Relaxed surfaces of SnS2 (Fd-3m)

Miller indices refer to the conventional cell with roughly a = 10.4 Å. A slab's termination, or an adsorbate's site, needn't be the most stable one. Unless it was free, the lattice is the bulk crystal's, which may come from another functional.

A (210) slab (40 S and 20 Sn atoms), relaxed in r2SCAN+rVV10:
60
Lattice="10.3667 0 0 -5.1834 11.5904 0 0 0 26.9732" pbc="T T F"
S 1.32 8.693 7.027
S -2.773 9.553 8.096
Sn 7.775 3.496 8.232
S 2.764 9.522 8.238
S 0.004 3.502 8.363
Sn -0.417 9.482 8.483
S 4.976 0.166 9.215
S 2.471 5.9 9.245
S -2.409 5.821 9.421
S 0.002 0.039 9.469
Sn -2.627 11.511 9.632
Sn 0.125 5.7 9.704
Sn 2.653 8.115 10.353
S 0.031 8.143 10.535
Sn -0.06 2.296 10.643
S 2.492 2.28 10.642
S 7.755 2.378 10.595
S 5.212 8.129 10.606
S 2.588 10.397 11.69
Sn 7.725 4.648 11.76
S 5.167 4.651 11.761
Sn 5.12 10.41 11.785
S -0.054 4.574 11.889
S -2.674 10.44 11.867
S 2.573 6.995 12.783
S -0.05 1.131 12.922
S 5.088 1.185 12.915
S -2.664 6.927 12.916
Sn 5.121 6.96 12.888
Sn 2.515 1.192 13.012
Sn 2.515 9.24 13.961
Sn 5.121 3.472 14.086
S 7.702 3.505 14.057
S 5.088 9.246 14.058
S -0.05 9.3 14.051
S 2.573 3.436 14.19
S -0.054 5.857 15.085
S 2.509 11.582 15.106
Sn 5.12 0.021 15.188
S 5.167 5.78 15.213
Sn 7.725 5.783 15.213
S 2.588 0.034 15.283
Sn -0.06 8.135 16.33
S 2.492 8.151 16.331
S 0.031 2.288 16.438
S 5.212 2.303 16.367
S -2.612 8.053 16.379
Sn 2.653 2.317 16.62
Sn 0.125 4.731 17.269
Sn 2.556 10.511 17.341
S 0.002 10.392 17.505
S 7.957 4.61 17.552
S 2.471 4.531 17.728
S 4.976 10.265 17.758
Sn -0.417 0.949 18.49
S 0.004 6.93 18.61
S 2.764 0.909 18.735
Sn -2.592 6.936 18.741
S 7.594 0.878 18.877
S 1.32 1.739 19.946

A (111) slab (32 S and 16 Sn atoms), relaxed in r2SCAN+rVV10:
48
Lattice="7.3304 0 0 0 12.6966 0 0 0 26.2505" pbc="T T F"
Sn 1.739 5.466 7.035
S 5.272 10.29 8.42
S 4.207 12.14 8.397
S 5.486 3.215 8.542
S 1.766 3.328 8.514
S 3.567 6.43 8.617
S 7.259 6.438 8.65
S 1.814 9.59 8.724
S 0.311 0.167 8.781
Sn 5.685 1.064 9.967
Sn 3.612 4.259 9.999
Sn 7.277 4.295 10.07
Sn 1.748 7.453 10.138
Sn 0.02 10.801 10.076
Sn 3.587 10.578 10.356
S 3.691 2.077 11.352
S 1.78 5.307 11.532
S 5.39 5.271 11.549
S 7.28 2.237 11.588
S 7.261 8.612 11.556
S 5.493 11.71 11.606
S 3.556 8.446 11.668
S 1.801 11.657 11.747
Sn 5.369 3.159 12.997
Sn 1.704 9.539 13.187
S 5.466 1.041 14.437
S 7.221 4.252 14.517
S 1.827 0.988 14.578
S 3.596 4.086 14.629
S 1.725 7.427 14.635
S 3.614 10.461 14.596
S 5.445 7.392 14.652
S 0.025 10.621 14.832
Sn 7.252 2.12 15.829
Sn 5.413 5.245 16.046
Sn 3.685 1.897 16.108
Sn 3.611 8.403 16.114
Sn 7.277 8.439 16.186
Sn 2.02 11.634 16.218
S 3.977 12.531 17.403
S 5.479 3.108 17.461
S 3.594 6.26 17.534
S 7.233 6.268 17.567
S 1.821 9.483 17.642
S 5.431 9.37 17.67
S 0.542 0.558 17.787
S 1.607 2.408 17.764
Sn 5.404 7.232 19.149

A (100) slab (16 S and 8 Sn atoms), relaxed in r2SCAN+rVV10:
24
Lattice="7.3304 0 0 0 7.3304 0 0 0 22.097" pbc="T T F"
S 0.095 0 6.918
S 3.57 0 6.918
S 0.12 3.665 7.161
S 3.545 3.665 7.161
Sn 1.833 1.689 7.357
Sn 1.833 5.641 7.357
Sn 3.682 3.665 9.746
Sn 7.314 3.665 9.746
S 1.833 1.868 9.846
S 5.498 1.863 9.755
S 1.833 5.462 9.846
S 5.498 5.467 9.755
S 3.701 0 12.251
S 7.295 0 12.251
S 3.696 3.665 12.342
S 7.3 3.665 12.342
Sn 5.498 1.849 12.351
Sn 5.498 5.481 12.351
Sn 0.143 0 14.74
Sn 3.522 0 14.74
S 5.498 1.713 14.936
S 5.498 5.617 14.936
S 1.833 1.738 15.179
S 1.833 5.593 15.179

A (311) slab (32 S and 16 Sn atoms), relaxed in r2SCAN+rVV10 with the first 16 atoms held:
48
Lattice="7.3304 0 0 -3.6652 12.1561 0 0 0 26.7701" pbc="T T F"
S -1.833 10.481 11.803
S 1.833 10.463 11.841
S 0.03 4.411 11.854
S 3.636 4.411 11.854
Sn 1.833 6.078 12.616
S 1.833 1.693 13.391
S 5.498 1.676 13.429
S 0.03 7.745 13.379
S 3.636 7.745 13.379
Sn 0 3.315 14.179
Sn 3.665 3.315 14.179
Sn 1.833 9.393 14.179
S 1.833 4.955 14.929
S 5.498 4.937 14.967
S 0.03 11.042 14.98
S 3.636 11.042 14.98
S 5.498 0.773 6.94
S 1.833 0.659 7.196
Sn -1.833 8.232 7.898
Sn -0.139 2.126 8.108
Sn 3.805 2.126 8.108
S 5.498 3.894 8.439
S 1.833 3.762 8.652
S -0.027 9.945 8.719
S 3.692 9.945 8.719
Sn -1.833 11.573 9.483
S -1.833 7.222 10.299
S 1.833 7.204 10.29
S 0.034 1.069 10.351
S 3.631 1.069 10.351
Sn -0.001 8.85 11.047
Sn 3.666 8.85 11.047
Sn 1.833 2.777 11.064
Sn 5.498 0.527 15.751
S -1.833 8.366 16.342
S -0.053 2.193 16.534
S 3.718 2.193 16.534
S 1.833 8.434 16.707
Sn 5.498 3.904 17.224
Sn -0.088 10.076 17.351
Sn 3.753 10.076 17.351
S -1.833 11.697 17.943
S 1.833 11.611 18.144
S -0.069 5.275 18.271
S 3.734 5.275 18.271
Sn -1.833 6.922 18.325
S -0.766 8.815 19.698
S 4.431 8.815 19.698
